Relaxed point defects in AsSbGa2 (I-42d)

Each is one defect in a periodic cell, named by the atoms that it adds and removes. Nearby atoms may have rearranged, and its site needn't be the most stable one. Unless it was free, the lattice is the bulk crystal's, which may come from another functional.

One interstitial As atom (As13Ga24Sb12, charge -3), loosely relaxed in r2SCAN+rVV10:
49
Lattice="2.9399 -8.8197 -5.8579 2.9399 8.8197 -5.8579 8.8197 -2.9399 5.8579" pbc="T T T"
Sb 8.835 0.028 -8.722
As 6.295 -2.718 -8.593
Ga 4.616 1.248 -7.557
Ga 4.612 -4.064 -7.421
Ga 7.401 -1.375 -6.987
Sb 5.945 -5.808 -5.905
As 3.026 -2.941 -5.868
As 8.777 2.928 -5.802
Sb 5.702 5.735 -5.773
As 8.847 -2.784 -5.689
Sb 5.908 0.123 -5.617
Ga 3.83 4.137 -4.611
Ga 4.382 -7.301 -4.429
Ga 13.772 -4.46 -4.404
Ga 7.502 -4.363 -4.354
Ga 4.258 -1.456 -4.333
Ga 10.276 -1.426 -4.269
Ga 7.505 1.603 -4.152
Sb 11.863 -3.194 -3.145
As 3.002 -5.91 -2.962
Sb 5.734 3.128 -3.005
As 8.774 -5.844 -2.857
Sb 5.879 -2.913 -2.86
As 2.95 0.032 -2.904
As 8.911 0.045 -2.846
Ga 10.434 -10.288 -1.586
Ga 10.347 -4.557 -1.452
Ga 10.594 1.202 -1.463
Ga 4.485 1.379 -1.475
Ga 7.338 -7.167 -1.402
Ga 4.367 -4.537 -1.396
Ga 1.538 -1.317 -1.433
Ga 7.361 -1.247 -1.393
Ga 7.163 4.797 -1.448
Sb 8.02 2.584 -0.614
As 11.847 -0.558 -0.377
As 0.083 0.101 -0.064
Sb 8.875 -8.815 -0.026
Sb 8.799 -2.963 0.003
As 5.718 -0.106 0.05
As 10.358 2.154 0.736
Ga 10.497 -7.348 1.434
Ga 10.471 -1.513 1.397
Ga 7.175 -4.412 1.488
Ga 4.406 -1.597 1.49
Ga 6.989 1.481 1.452
Sb 8.977 0.203 2.754
Sb 8.894 -5.858 2.89
As 5.887 -2.894 2.963

One interstitial As atom (As13Ga24Sb12, charge +2, atomic moments summing to 0.6 μB), loosely relaxed in r2SCAN+rVV10:
49
Lattice="2.9399 -8.8197 -5.8579 2.9399 8.8197 -5.8579 8.8197 -2.9399 5.8579" pbc="T T T"
As 5.929 -2.929 -8.819
Ga 4.47 -4.202 -7.352
Ga 4.56 1.605 -7.389
Ga 7.389 -1.622 -7.333
Sb 5.865 -5.872 -5.898
As 8.841 -2.939 -5.873
Sb 5.932 -0.016 -5.869
As 8.808 2.938 -5.86
As 3.157 2.979 -5.937
As 2.942 8.809 -5.858
Ga 4.237 -1.444 -4.465
Ga 4.283 -7.344 -4.425
Ga 13.401 -4.415 -4.383
Ga 7.435 -4.333 -4.45
Ga 10.152 -1.472 -4.414
Ga 7.52 1.456 -4.384
Ga 4.361 4.441 -4.372
Ga 9.972 -7.172 -4.328
As 2.995 -5.848 -2.995
Sb 5.78 -2.947 -2.999
Sb 11.822 -2.884 -2.966
Sb 5.883 -8.794 -2.94
As 8.694 -5.719 -2.879
As 2.954 -0.062 -2.88
As 8.858 -0.014 -2.931
Sb 5.908 2.914 -2.934
As 8.762 5.852 -2.926
Ga 10.382 -4.516 -1.555
Ga 7.223 -1.313 -1.604
Ga 7.327 -7.183 -1.456
Ga 4.403 -4.562 -1.455
Ga 4.394 1.362 -1.487
Ga 10.187 -10.549 -1.396
Ga 1.421 -1.357 -1.45
Ga 10.334 1.3 -1.445
Ga 7.332 4.516 -1.444
As 11.744 -5.87 -0.055
Sb 8.808 -8.797 -0.013
Sb 8.727 -3.028 -0.027
Sb 2.968 -2.915 -0.018
As 5.824 0.036 0.007
Sb 8.841 2.935 0.031
As 8.761 -0.378 0.511
Ga 10.447 -7.345 1.431
Ga 10.792 -1.553 1.362
Ga 7.141 -4.459 1.537
Ga 4.54 -1.451 1.478
Sb 8.833 -5.901 2.911
Sb 8.606 0.086 3.108

One interstitial As atom (As13Ga24Sb12, charge -2, atomic moments summing to 0.5 μB), relaxed in r2SCAN+rVV10:
49
Lattice="2.9399 -8.8197 -5.8579 2.9399 8.8197 -5.8579 8.8197 -2.9399 5.8579" pbc="T T T"
Sb 8.843 0.008 -8.747
As 6.088 -2.712 -8.596
Ga 4.615 1.291 -7.475
Ga 4.51 -4.131 -7.373
Ga 7.487 -1.508 -7.079
As 3.219 2.551 -6.018
Sb 5.928 -5.819 -5.898
As 2.991 -2.938 -5.855
As 8.784 2.926 -5.798
Sb 5.75 5.776 -5.82
As 8.894 -2.861 -5.707
Sb 5.995 0.013 -5.696
Ga 13.642 -4.39 -4.451
Ga 3.933 4.383 -4.455
Ga 4.363 -7.311 -4.42
Ga 7.491 -4.375 -4.355
Ga 4.273 -1.452 -4.359
Ga 10.23 -1.414 -4.278
Ga 7.492 1.572 -4.187
Sb 11.825 -3.113 -3.074
As 2.997 -5.919 -2.952
Sb 5.756 3.115 -2.974
As 8.745 -5.859 -2.852
Sb 5.874 -2.918 -2.876
As 2.951 0.037 -2.937
As 8.926 0.068 -2.825
Ga 10.424 -10.291 -1.578
Ga 10.32 -4.572 -1.459
Ga 1.534 -1.308 -1.466
Ga 10.699 1.169 -1.46
Ga 4.448 1.365 -1.486
Ga 7.257 4.762 -1.463
Ga 7.328 -7.197 -1.385
Ga 4.385 -4.562 -1.413
Ga 7.362 -1.265 -1.416
Sb 8.006 2.502 -0.639
As 0.089 0.102 -0.078
Sb 8.873 -8.826 -0.008
Sb 8.818 -2.949 -0.007
As 5.712 -0.121 0.022
As 10.267 2.219 0.678
Ga 10.496 -7.358 1.446
Ga 10.479 -1.476 1.386
Ga 7.198 -4.41 1.479
Ga 4.434 -1.592 1.478
Ga 6.935 1.463 1.457
Sb 8.919 0.186 2.749
Sb 8.903 -5.857 2.879
As 5.916 -2.89 2.944

One interstitial Sb atom (As12Ga24Sb13, charge +1), loosely relaxed in r2SCAN+rVV10:
49
Lattice="2.9399 -8.8197 -5.8579 2.9399 8.8197 -5.8579 8.8197 -2.9399 5.8579" pbc="T T T"
As 5.841 2.975 -8.756
As 5.845 -2.936 -8.741
Ga 7.443 -1.636 -7.395
Ga 4.4 -4.277 -7.278
Ga 4.376 1.624 -7.314
Sb 6.017 0.032 -6.021
As 8.744 2.968 -5.854
Sb 5.852 -5.927 -5.849
As 2.961 -2.915 -5.844
As 8.788 -2.944 -5.825
Sb 11.557 0.231 -5.703
Sb 5.989 5.757 -5.691
As 14.173 -2.694 -5.45
Ga 4.558 -1.535 -4.602
Ga 7.5 -4.471 -4.37
Ga 7.453 1.482 -4.377
Ga 4.144 4.398 -4.358
Ga 4.215 -7.334 -4.337
Ga 10.063 -1.458 -4.334
Ga 13.146 -4.488 -4.183
As 3.458 0.106 -3.203
Sb 5.904 -8.809 -2.974
As 8.822 -5.907 -2.893
Sb 5.913 -2.997 -2.914
As 8.723 -0.017 -2.891
Sb 11.586 2.812 -2.895
Sb 5.898 3.027 -2.926
Sb 11.607 -2.921 -2.797
As 8.776 5.958 -2.843
Ga 2.497 -1.385 -1.618
Ga 7.248 -7.117 -1.464
Ga 4.388 -4.571 -1.454
Ga 10.2 -4.57 -1.362
Ga 7.335 -1.374 -1.418
Ga 10.172 1.23 -1.361
Ga 4.544 1.4 -1.414
Ga 7.332 4.613 -1.422
Ga 9.996 -10.164 -1.305
As 5.921 -0.008 0.022
As 11.718 -0.039 0.032
Sb 8.751 2.93 0.032
Sb 8.777 -2.969 0.109
Ga 10.476 -7.271 1.518
Ga 7.088 -4.413 1.513
Ga 4.604 -1.425 1.493
Ga 7.212 1.44 1.525
Ga 10.46 -1.54 1.556
Sb 8.815 -0.021 3.013
Sb 9.042 -3.407 3.916

One interstitial Sb atom (As12Ga24Sb13, charge +3), relaxed in r2SCAN+rVV10:
49
Lattice="2.9399 -8.8197 -5.8579 2.9399 8.8197 -5.8579 8.8197 -2.9399 5.8579" pbc="T T T"
As 5.932 -2.921 -8.834
As 5.858 2.94 -8.753
Ga 4.273 -4.416 -7.516
Ga 7.557 -1.424 -7.499
Ga 4.334 1.646 -7.349
Sb 5.874 -5.951 -5.854
As 8.843 -2.958 -5.827
As 2.937 -2.938 -5.816
Sb 5.889 -2.904 -5.827
As 14.682 -2.936 -5.841
Sb 11.764 -0.008 -5.82
Sb 5.896 0.121 -5.845
Ga 4.185 -7.334 -4.371
Ga 13.355 -4.387 -4.39
Ga 10.146 -1.449 -4.351
Ga 4.307 4.383 -4.422
Ga 7.57 1.507 -4.344
Ga 7.596 -4.555 -4.219
Ga 4.126 -1.302 -4.239
Sb 6.033 -8.666 -3.062
Sb 11.752 -2.946 -2.93
As 8.863 0.029 -2.919
Sb 5.897 2.941 -2.942
As 8.807 5.891 -2.909
As 8.933 -5.969 -2.822
Sb 5.849 -2.917 -2.81
As 2.826 0.127 -2.834
Ga 7.426 -1.272 -1.464
Ga 4.474 1.321 -1.486
Ga 10.314 1.357 -1.459
Ga 7.358 4.531 -1.48
Ga 10.246 -10.461 -1.411
Ga 7.381 -7.189 -1.378
Ga 4.354 -4.607 -1.397
Ga 10.328 -4.517 -1.434
Ga 1.437 -1.317 -1.422
As 5.9 -5.855 0.017
Sb 8.805 -2.96 -0.007
Sb 2.948 -2.907 0.005
As 5.901 -0.013 -0.041
As 11.749 0.022 0.001
Sb 8.831 2.947 0
Ga 4.618 -1.486 1.432
Ga 10.409 -1.453 1.407
Ga 7.193 1.473 1.406
Ga 10.42 -7.358 1.519
Ga 7.198 -4.389 1.501
Sb 8.692 -0.113 2.822
Sb 8.829 -5.848 2.935

One interstitial Sb atom (As12Ga24Sb13, charge -1), loosely relaxed in r2SCAN+rVV10:
49
Lattice="2.9399 -8.8197 -5.8579 2.9399 8.8197 -5.8579 8.8197 -2.9399 5.8579" pbc="T T T"
Sb 8.963 -0.045 -8.679
As 5.937 -3.042 -8.635
Ga 7.451 -1.659 -7.286
Ga 4.431 1.659 -7.317
Ga 4.412 -4.358 -7.245
As 2.959 -2.971 -5.852
Sb 5.967 0.017 -5.939
As 2.967 2.982 -5.868
Sb 5.854 -5.995 -5.8
As 8.821 -2.975 -5.763
As 14.063 -2.385 -4.705
Ga 4.395 -1.48 -4.507
Ga 7.511 1.477 -4.387
Ga 4.26 4.447 -4.391
Ga 7.465 -4.474 -4.343
Ga 10.2 -1.496 -4.345
Ga 4.388 -7.361 -4.087
Ga 13.24 -4.47 -3.886
As 3.126 0.057 -3.124
As 8.822 -5.918 -2.901
Sb 5.896 -2.934 -2.912
As 8.871 0.033 -2.937
Sb 5.92 2.997 -2.942
As 3.038 -5.775 -2.786
Sb 11.541 -2.945 -2.61
Ga 1.748 -1.498 -1.946
Ga 7.398 -1.308 -1.495
Ga 4.447 1.364 -1.508
Ga 10.343 1.398 -1.473
Ga 7.341 4.644 -1.452
Ga 7.455 -7.239 -1.344
Ga 10.115 -4.621 -1.268
Ga 4.44 -4.455 -1.322
Sb 11.314 5.206 -1.059
Sb 8.943 -8.988 -0.071
Sb 2.85 -2.858 -0.065
As 5.933 0.064 -0.071
As 5.901 -5.891 -0.008
Sb 8.949 3.129 -0.013
Sb 8.721 -2.928 0.119
Ga 4.449 -1.344 1.27
Ga 7.254 1.633 1.327
Ga 10.555 -7.537 1.371
Ga 10.464 -1.445 1.417
Ga 7.112 -4.429 1.536
Sb 8.875 -6.053 2.68
As 5.614 -2.897 2.698
Sb 8.86 0.128 2.767
Ga 7.229 -1.533 3.883

One interstitial Sb atom (As12Ga24Sb13, charge -3), loosely relaxed in r2SCAN+rVV10:
49
Lattice="2.9399 -8.8197 -5.8579 2.9399 8.8197 -5.8579 8.8197 -2.9399 5.8579" pbc="T T T"
Sb 8.809 0.015 -8.762
As 5.725 -2.767 -8.571
Ga 4.217 -4.145 -7.237
Ga 7.33 -1.531 -7.24
Ga 4.795 2.229 -6.869
Sb 5.814 -5.816 -5.918
As 8.778 -2.891 -5.858
Sb 5.809 0.049 -5.912
As 14.664 -2.952 -5.832
As 8.724 2.917 -5.84
Sb 11.642 -0.016 -5.726
Ga 5.069 3.824 -5.101
Sb 2.609 4.124 -4.565
Ga 4.286 -7.346 -4.428
Ga 7.472 -4.406 -4.44
Ga 13.3 -4.436 -4.392
Ga 4.189 -1.417 -4.432
Ga 7.447 1.36 -4.355
Ga 10.07 -1.557 -4.244
As 3.026 -5.823 -2.985
Sb 5.935 -2.84 -3.035
As 8.738 -5.871 -2.918
Sb 11.801 -2.956 -2.908
As 2.91 0.034 -2.924
As 8.774 -0.001 -2.914
Sb 6.007 2.949 -2.883
As 8.8 5.89 -2.895
Sb 11.68 2.894 -2.808
Ga 4.518 -4.444 -1.569
Ga 10.179 -4.469 -1.501
Ga 1.452 -1.303 -1.454
Ga 4.378 1.406 -1.51
Ga 7.31 -7.191 -1.404
Ga 7.319 -1.285 -1.424
Ga 7.318 4.635 -1.397
Ga 10.173 -10.416 -1.341
Ga 10.299 1.176 -1.317
As 11.269 -1.059 -0.88
Sb 3.12 -2.777 -0.067
As 5.867 0.105 -0.008
Sb 8.776 2.965 -0.047
As 11.56 -5.811 0.072
Sb 8.696 -2.949 0.087
Ga 10.36 -7.335 1.546
Ga 7.129 -4.478 1.501
Ga 4.625 -1.378 1.5
Ga 10.435 -1.365 1.507
Ga 7.19 1.537 1.501
Sb 8.668 -0.01 3.037

One interstitial Sb atom (As12Ga24Sb13, charge +2, atomic moments summing to 0.5 μB), relaxed in r2SCAN+rVV10:
49
Lattice="2.9399 -8.8197 -5.8579 2.9399 8.8197 -5.8579 8.8197 -2.9399 5.8579" pbc="T T T"
As 5.944 -2.925 -8.792
As 5.835 2.937 -8.773
Ga 4.209 -4.331 -7.473
Ga 7.573 -1.512 -7.391
Ga 4.377 1.617 -7.313
Sb 5.827 -5.954 -5.871
As 9.009 -2.94 -5.849
As 14.666 -2.942 -5.842
Sb 5.925 0.085 -5.822
As 2.963 2.951 -5.842
Sb 5.868 -2.979 -5.723
Ga 4.18 -7.354 -4.362
Ga 13.374 -4.411 -4.365
Ga 4.31 4.395 -4.391
Ga 7.669 -4.502 -4.333
Ga 10.245 -1.46 -4.345
Ga 4.089 -1.344 -4.276
Ga 7.57 1.495 -4.328
Sb 5.979 -8.725 -3.034
As 8.874 -5.949 -2.861
Sb 11.78 -2.971 -2.886
As 8.896 0.009 -2.93
As 2.828 0.128 -2.854
Sb 5.936 2.972 -2.918
Sb 5.817 -2.909 -2.787
Ga 10.235 -4.505 -1.454
Ga 7.411 -1.25 -1.475
Ga 4.458 1.36 -1.506
Ga 7.469 4.547 -1.479
Ga 10.261 -10.451 -1.439
Ga 7.345 -7.2 -1.414
Ga 4.33 -4.62 -1.404
Ga 1.434 -1.306 -1.431
Ga 10.326 1.33 -1.438
As 5.877 0.017 -0.059
Sb 8.831 -8.811 0.008
As 5.885 -5.867 0.008
As 11.638 -5.856 0.01
Sb 2.937 -2.907 0.001
Sb 8.787 -2.92 -0.016
Sb 8.858 2.921 0.015
Ga 4.606 -1.469 1.419
Ga 10.404 -1.436 1.416
Ga 7.171 1.485 1.4
Ga 10.384 -7.343 1.504
Ga 7.212 -4.394 1.464
Sb 8.702 -0.07 2.821
Sb 8.808 -5.851 2.947
As 5.904 -2.918 2.897

One interstitial Sb atom (As12Ga24Sb13, charge -2, atomic moments summing to 0.5 μB), loosely relaxed in r2SCAN+rVV10:
49
Lattice="2.9399 -8.8197 -5.8579 2.9399 8.8197 -5.8579 8.8197 -2.9399 5.8579" pbc="T T T"
Sb 8.792 -0.01 -8.753
As 5.688 -2.877 -8.584
Ga 7.328 -1.618 -7.275
Ga 4.173 -4.192 -7.197
Ga 4.904 2.275 -6.842
Sb 5.806 -5.824 -5.887
As 8.77 -2.947 -5.875
Sb 5.817 0.007 -5.947
As 14.656 -2.95 -5.809
As 8.735 2.942 -5.844
Sb 11.642 -0.02 -5.729
Ga 5.139 3.847 -5.062
Sb 2.654 4.138 -4.694
Ga 4.286 -7.361 -4.414
Ga 7.471 -4.421 -4.414
Ga 4.203 -1.404 -4.412
Ga 7.442 1.363 -4.397
Ga 13.318 -4.429 -4.338
Ga 10.016 -1.539 -4.301
As 3.063 -5.792 -3.006
Sb 5.96 -2.82 -3.03
As 8.722 -5.879 -2.886
Sb 11.659 -2.966 -2.903
As 8.75 0.001 -2.93
As 2.907 0.059 -2.922
Sb 6.016 2.916 -2.86
As 8.79 5.897 -2.894
Sb 11.688 2.912 -2.836
Ga 4.549 -4.426 -1.585
Ga 1.428 -1.288 -1.459
Ga 4.364 1.413 -1.482
Ga 7.289 -7.208 -1.388
Ga 10.123 -4.489 -1.428
Ga 7.303 -1.25 -1.412
Ga 10.288 1.194 -1.403
Ga 7.339 4.619 -1.407
Ga 10.169 -10.429 -1.333
As 11.38 -1.054 -0.977
Sb 3.135 -2.764 -0.104
As 5.854 0.124 0.018
Sb 8.768 2.965 -0.015
As 11.565 -5.805 0.096
Sb 8.698 -2.88 0.118
Ga 10.356 -7.342 1.544
Ga 7.132 -4.446 1.505
Ga 4.616 -1.375 1.506
Ga 10.47 -1.317 1.502
Ga 7.18 1.541 1.535
Sb 8.662 -0.023 3.054

One interstitial Ga atom (As12Ga25Sb12, charge +3), loosely relaxed in r2SCAN+rVV10:
49
Lattice="2.9399 -8.8197 -5.8579 2.9399 8.8197 -5.8579 8.8197 -2.9399 5.8579" pbc="T T T"
As 5.867 -2.907 -8.741
Ga 4.563 1.504 -7.422
Ga 7.477 -1.611 -7.264
Ga 4.363 -4.236 -7.195
As 3.03 2.857 -5.954
Sb 5.893 -5.873 -5.837
As 8.893 -2.982 -5.827
Sb 5.915 -0.06 -5.841
As 2.968 8.794 -5.835
Ga 4.254 -7.324 -4.39
Ga 7.463 -4.36 -4.377
Ga 13.355 -4.328 -4.353
Ga 4.237 -1.435 -4.361
Ga 10.183 -1.435 -4.411
Ga 7.522 1.472 -4.433
Ga 4.386 4.433 -4.44
Sb 5.886 -8.811 -2.955
As 2.967 -5.847 -2.951
As 8.807 -0.005 -2.964
As 8.767 -5.821 -2.907
Sb 5.863 -2.898 -2.922
Sb 11.713 -2.93 -2.903
As 2.925 0.041 -2.901
Sb 5.884 2.881 -2.937
Ga 10.34 1.268 -1.569
Ga 7.282 4.618 -1.588
Ga 7.338 -7.199 -1.485
Ga 4.445 -4.562 -1.478
Ga 1.463 -1.32 -1.481
Ga 7.346 -1.295 -1.482
Ga 10.209 -10.586 -1.358
Ga 10.262 -4.548 -1.428
Ga 4.384 1.336 -1.436
Sb 2.986 -2.909 -0.059
Sb 8.843 -8.784 -0.026
As 5.89 -5.888 -0.022
Sb 8.769 -2.918 -0.015
As 5.878 0.009 -0.021
Sb 8.807 2.91 0.015
As 11.719 -5.834 0.061
Ga 7.199 -4.432 1.441
Ga 10.432 -1.528 1.424
Ga 4.548 -1.439 1.446
Ga 10.424 -7.343 1.482
Ga 10.399 1.355 1.485
Ga 7.082 1.5 1.503
Sb 8.819 -5.856 2.918
As 5.884 -2.953 2.886
Sb 8.681 0.012 3.039

One interstitial Ga atom (As12Ga25Sb12, charge +1), relaxed in r2SCAN+rVV10:
49
Lattice="2.9399 -8.8197 -5.8579 2.9399 8.8197 -5.8579 8.8197 -2.9399 5.8579" pbc="T T T"
As 5.908 -2.922 -8.787
Ga 4.471 -4.228 -7.304
Ga 7.356 -1.597 -7.311
Ga 4.422 1.615 -7.326
Sb 5.894 -5.882 -5.85
As 2.968 -2.934 -5.882
As 8.82 -2.92 -5.86
Sb 5.886 0.009 -5.857
As 2.963 -8.804 -5.844
As 2.969 2.938 -5.847
As 8.815 2.954 -5.842
Sb 5.897 5.876 -5.825
Ga 4.274 -7.333 -4.37
Ga 7.495 -4.386 -4.408
Ga 13.411 -4.377 -4.363
Ga 4.268 -1.466 -4.409
Ga 10.16 -1.465 -4.407
Ga 7.493 1.482 -4.393
Ga 4.278 4.413 -4.364
Sb 5.835 -2.978 -2.977
As 8.856 0.022 -2.955
Sb 5.888 -8.801 -2.912
As 2.948 -5.865 -2.92
As 8.765 -5.806 -2.874
Sb 11.769 -2.924 -2.934
As 3.016 -0.045 -2.858
Sb 5.893 2.939 -2.916
Ga 7.298 -1.378 -1.551
Ga 10.405 1.443 -1.556
Ga 10.329 -4.55 -1.468
Ga 7.33 4.589 -1.473
Ga 10.27 -10.452 -1.413
Ga 7.334 -7.187 -1.433
Ga 4.403 -4.556 -1.441
Ga 1.503 -1.318 -1.408
Ga 4.443 1.345 -1.429
Sb 8.828 -8.795 0.008
Sb 8.825 -2.974 -0.004
As 5.887 0.009 0.022
Sb 8.841 3.02 0
Ga 8.862 0.027 0.086
Ga 10.487 -7.348 1.442
Ga 7.183 -4.391 1.479
Ga 4.557 -1.453 1.495
Ga 10.501 -1.544 1.575
Ga 7.148 1.569 1.559
Sb 8.919 -5.796 2.86
As 5.884 -2.924 2.942
Sb 8.818 0.019 3.024

One interstitial Ga atom (As12Ga25Sb12, charge +2, atomic moments summing to 0.6 μB), relaxed in r2SCAN+rVV10:
49
Lattice="2.9399 -8.8197 -5.8579 2.9399 8.8197 -5.8579 8.8197 -2.9399 5.8579" pbc="T T T"
As 5.911 -2.907 -8.746
Ga 4.521 1.544 -7.404
Ga 7.435 -1.577 -7.252
Ga 4.392 -4.255 -7.225
As 3 2.878 -5.913
Sb 5.899 -5.884 -5.844
As 8.851 -2.954 -5.839
Sb 5.89 -0.018 -5.838
Ga 4.265 -7.335 -4.391
Ga 7.483 -4.386 -4.382
Ga 13.372 -4.351 -4.377
Ga 4.251 -1.46 -4.373
Ga 10.155 -1.46 -4.384
Ga 7.52 1.475 -4.416
Ga 4.385 4.426 -4.415
As 2.967 -5.854 -2.951
As 8.802 -0.013 -2.953
Sb 5.885 -8.809 -2.942
As 8.797 -5.845 -2.919
Sb 5.879 -2.918 -2.933
Sb 11.739 -2.941 -2.914
As 2.943 0.009 -2.912
Sb 5.888 2.897 -2.934
Ga 10.318 1.295 -1.556
Ga 7.27 4.634 -1.568
Ga 7.348 -7.199 -1.476
Ga 4.438 -4.557 -1.474
Ga 1.468 -1.325 -1.477
Ga 7.342 -1.307 -1.471
Ga 4.398 1.325 -1.45
Ga 10.275 -4.555 -1.444
Ga 10.183 -10.552 -1.348
Sb 8.777 2.965 -0.059
Sb 8.811 -8.796 0.013
As 5.888 -5.885 -0.02
As 11.739 -5.853 0.029
Sb 2.981 -2.911 -0.045
Sb 8.788 -2.933 -0.017
As 0.026 -0.013 0.007
As 5.88 0.007 -0.018
Ga 7.199 -4.425 1.448
Ga 10.44 -7.346 1.469
Ga 10.412 -1.533 1.473
Ga 4.555 -1.438 1.456
Ga 10.357 1.406 1.47
Ga 7.127 1.492 1.481
Sb 8.832 -5.865 2.905
As 5.879 -2.942 2.888
Sb 8.703 -0.04 3.029

Sb in place of one Ga atom (As24Ga47Sb25, charge +2), relaxed in r2SCAN+rVV10:
96
Lattice="-8.8197 -8.8197 -5.8579 8.8197 -8.8197 -5.8579 5.8798 -5.8798 11.7159" pbc="T T T"
Sb 1.335 -16.167 -10.255
As -0.09 -14.585 -8.691
Ga -1.516 -16.067 -7.28
Ga 1.522 -13.327 -7.273
Sb 5.866 -11.762 -5.867
As -2.916 -8.823 -5.859
As 2.943 -14.694 -5.831
Sb -0.01 -11.754 -5.839
Ga 4.243 -19.098 -4.402
Ga 1.612 -16.165 -4.374
Ga -1.62 -13.242 -4.391
Ga 4.266 -13.215 -4.372
Ga -4.22 -10.337 -4.45
Ga 1.621 -10.284 -4.387
Ga 4.239 -7.351 -4.396
Ga -1.596 -7.349 -4.397
Ga 7.447 -10.33 -4.34
As 2.939 -17.639 -2.925
Sb -0.005 -14.697 -2.92
Sb 5.88 -14.701 -2.931
As -2.936 -11.767 -2.922
As 2.935 -11.753 -2.924
As 8.817 -11.781 -2.926
Sb 0.002 -8.819 -2.925
Sb 5.852 -8.817 -2.925
As -2.918 -5.877 -2.931
As 2.934 -5.881 -2.925
Sb -5.76 -8.909 -2.813
Ga 1.457 -18.956 -1.478
Ga 4.394 -16.298 -1.475
Ga -4.414 -13.088 -1.468
Ga 1.47 -13.079 -1.466
Ga 7.335 -13.091 -1.456
Ga -1.464 -10.435 -1.474
Ga 4.397 -10.444 -1.451
Ga 1.473 -7.204 -1.462
Ga 4.41 -4.572 -1.474
Ga -1.46 -4.548 -1.458
Ga 10.235 -10.476 -1.425
Ga -4.363 -7.137 -1.417
As 5.873 -17.614 -0.005
Sb 2.94 -14.69 0.004
Sb 8.82 -14.699 -0.004
As 0.002 -11.755 -0.008
As 5.876 -11.758 0.002
Sb -2.935 -8.829 0.006
Sb 2.938 -8.818 0.006
Sb 8.817 -8.819 0.025
As -0.001 -5.882 -0.008
As 5.864 -5.879 0.011
Sb 2.933 -2.959 -0.002
Ga 4.507 -19.064 1.411
Ga 1.331 -16.181 1.436
Ga -1.321 -13.225 1.439
Ga 7.198 -16.148 1.458
Ga 4.56 -13.232 1.463
Ga 10.422 -13.226 1.462
Ga 1.315 -10.285 1.454
Ga 7.187 -10.298 1.474
Ga 4.55 -7.356 1.474
Ga -1.325 -7.336 1.46
Ga 1.317 -4.428 1.462
Sb 2.929 -17.633 2.94
Sb 8.813 -17.614 2.927
As 0.005 -14.703 2.898
As 5.883 -14.693 2.931
As 11.75 -14.701 2.918
Sb -2.942 -11.759 2.903
Sb 8.816 -11.758 2.928
Sb 2.94 -11.748 2.919
As 0.002 -8.811 2.92
As 5.878 -8.82 2.933
Sb 2.938 -5.879 2.932
Ga -1.421 -16.067 4.338
Ga 1.521 -13.442 4.339
Ga 13.182 -13.325 4.348
Ga -1.527 -10.094 4.345
Ga 4.427 -16.027 4.382
Ga 10.289 -16.004 4.399
Ga 7.351 -13.374 4.39
Ga 4.417 -10.145 4.393
Ga 1.464 -7.49 4.389
Ga 7.349 -7.503 4.391
Sb 0.119 -11.668 5.736
As 2.943 -8.813 5.846
As 8.81 -14.699 5.856
Sb 5.884 -11.757 5.857
Sb 11.732 -11.76 5.859
As 8.814 -8.826 5.854
Sb 5.88 -5.881 5.852
As 2.94 -2.948 5.858
Ga 7.503 -10.294 7.319
Ga 4.262 -7.338 7.31
Ga 1.659 -10.238 7.375
Sb 5.867 -8.825 8.769
As 5.79 -5.987 11.621
